Relaxed surfaces of CaNaBiRb2Se (P4/nmm)

Miller indices refer to the conventional cell with roughly a = 5.2 Å, c = 16.1 Å. A slab's termination, or an adsorbate's site, needn't be the most stable one. Unless it was free, the lattice is the bulk crystal's, which may come from another functional.

A (001) slab (2 Bi, 2 Ca, 2 Na, 4 Rb and 2 Se atoms), relaxed in r2SCAN+rVV10 with the first 3 atoms held:
12
Lattice="5.2096 0 0 0 5.2096 0 0 0 29.6382" pbc="T T F"
Bi 3.907 3.907 13.038
Rb 1.302 1.302 14.436
Rb 3.907 3.907 16.796
Rb 3.907 3.907 7.979
Bi 1.302 1.302 9.33
Ca 3.907 1.302 11.194
Ca 1.302 3.907 11.194
Se 1.302 1.302 17.84
Na 3.907 1.302 19.234
Na 1.302 3.907 19.234
Se 3.907 3.907 20.658
Rb 1.302 1.302 21.615

A (102) slab (6 Bi, 6 Ca, 6 Na, 12 Rb and 6 Se atoms), relaxed in r2SCAN+rVV10:
36
Lattice="5.2096 0 0 0 19.1762 0 0 0 28.5494" pbc="T T F"
Rb 3.907 16.899 8.475
Rb 3.907 6.445 8.551
Ca 3.907 12.723 8.567
Na 3.907 2.853 9.138
Bi 1.302 14.311 9.382
Se 1.302 4.323 9.682
Bi 3.907 9.839 9.904
Se 3.907 0.381 10.459
Ca 1.302 11.375 10.787
Na 1.302 1.632 10.969
Rb 1.302 7.222 11.603
Rb 1.302 17.402 11.848
Rb 3.907 14.064 12.549
Rb 3.907 3.763 12.559
Ca 3.907 9.942 13.095
Na 3.907 0.34 13.286
Se 1.302 1.647 14.018
Bi 1.302 11.506 14.047
Bi 3.907 7.032 14.503
Se 3.907 16.891 14.532
Na 1.302 18.198 15.264
Ca 1.302 8.596 15.454
Rb 1.302 4.474 16
Rb 1.302 14.775 15.991
Rb 3.907 1.136 16.701
Rb 3.907 11.316 16.947
Na 3.907 16.906 17.581
Ca 3.907 7.163 17.763
Se 1.302 18.157 18.091
Bi 1.302 8.699 18.646
Se 3.907 14.215 18.868
Bi 3.907 4.227 19.167
Na 1.302 15.685 19.411
Ca 1.302 5.815 19.982
Rb 1.302 12.093 19.999
Rb 1.302 1.639 20.075

A (101) slab (6 Bi, 6 Ca, 6 Na, 12 Rb and 6 Se atoms), relaxed in r2SCAN+rVV10:
36
Lattice="5.2096 0 0 0 16.9205 0 0 0 31.251" pbc="T T F"
Rb 3.907 1.854 8.052
Ca 3.907 14.735 9.206
Se 3.907 4.845 9.449
Bi 1.302 16.478 9.599
Na 1.302 5.845 9.654
Rb 3.907 8.6 10.582
Bi 3.907 12.288 11.249
Rb 1.302 2.988 11.371
Ca 1.302 14.005 11.693
Na 3.907 5.507 12.158
Se 1.302 7.003 12.448
Rb 3.907 0.101 12.744
Rb 1.302 10.278 13.497
Se 3.907 3.333 14.039
Ca 3.907 13.24 14.306
Na 1.302 4.831 14.425
Bi 1.302 14.992 14.811
Rb 3.907 7.285 15.252
Rb 1.302 1.616 15.999
Bi 3.907 10.829 16.44
Na 3.907 4.07 16.826
Ca 1.302 12.582 16.945
Se 1.302 5.567 17.212
Rb 3.907 15.544 17.754
Rb 1.302 8.8 18.507
Se 3.907 1.898 18.803
Na 1.302 3.394 19.093
Ca 3.907 11.816 19.558
Rb 3.907 5.913 19.88
Bi 1.302 13.533 20.002
Rb 1.302 0.301 20.669
Na 3.907 3.056 21.597
Bi 3.907 9.343 21.652
Se 1.302 4.055 21.802
Ca 1.302 11.086 22.045
Rb 1.302 7.046 23.199

A (104) slab (8 Bi, 8 Ca, 8 Na, 16 Rb and 8 Se atoms), relaxed in r2SCAN+rVV10 with the first 24 atoms held:
48
Lattice="5.2096 0 0 0 26.3327 0 0 0 27.0473" pbc="T T F"
Na 3.907 8.013 11.135
Ca 3.907 21.179 11.135
Bi 3.907 17.99 11.268
Rb 3.907 11.57 11.478
Se 3.907 5.095 11.618
Rb 1.302 15.074 11.753
Rb 3.907 25.223 12.109
Se 1.302 8.87 12.244
Rb 1.302 2.395 12.384
Bi 1.302 22.307 12.595
Na 1.302 5.952 12.727
Ca 1.302 19.118 12.727
Na 3.907 3.89 14.32
Ca 3.907 17.057 14.32
Bi 3.907 13.868 14.453
Rb 3.907 7.447 14.663
Se 3.907 0.972 14.803
Rb 1.302 10.951 14.938
Rb 3.907 21.101 15.294
Se 1.302 4.747 15.429
Rb 1.302 24.605 15.569
Bi 1.302 18.184 15.78
Na 1.302 1.829 15.912
Ca 1.302 14.995 15.912
Ca 3.907 25.428 7.828
Na 3.907 11.673 7.876
Bi 3.907 22.325 8.19
Rb 1.302 19.63 8.418
Se 3.907 9.01 8.566
Rb 3.907 15.205 8.726
Rb 3.907 2.956 9.039
Se 1.302 12.987 8.995
Bi 1.302 0.342 9.138
Rb 1.302 6.768 9.138
Na 1.302 10.062 9.387
Ca 1.302 23.465 9.546
Ca 3.907 12.71 17.501
Na 3.907 26.112 17.66
Rb 3.907 3.074 17.91
Bi 3.907 9.5 17.91
Rb 1.302 6.886 18.008
Se 3.907 23.188 18.052
Rb 1.302 20.97 18.321
Se 1.302 0.832 18.481
Rb 3.907 16.545 18.629
Bi 1.302 13.849 18.857
Ca 1.302 10.747 19.219
Na 1.302 24.502 19.171
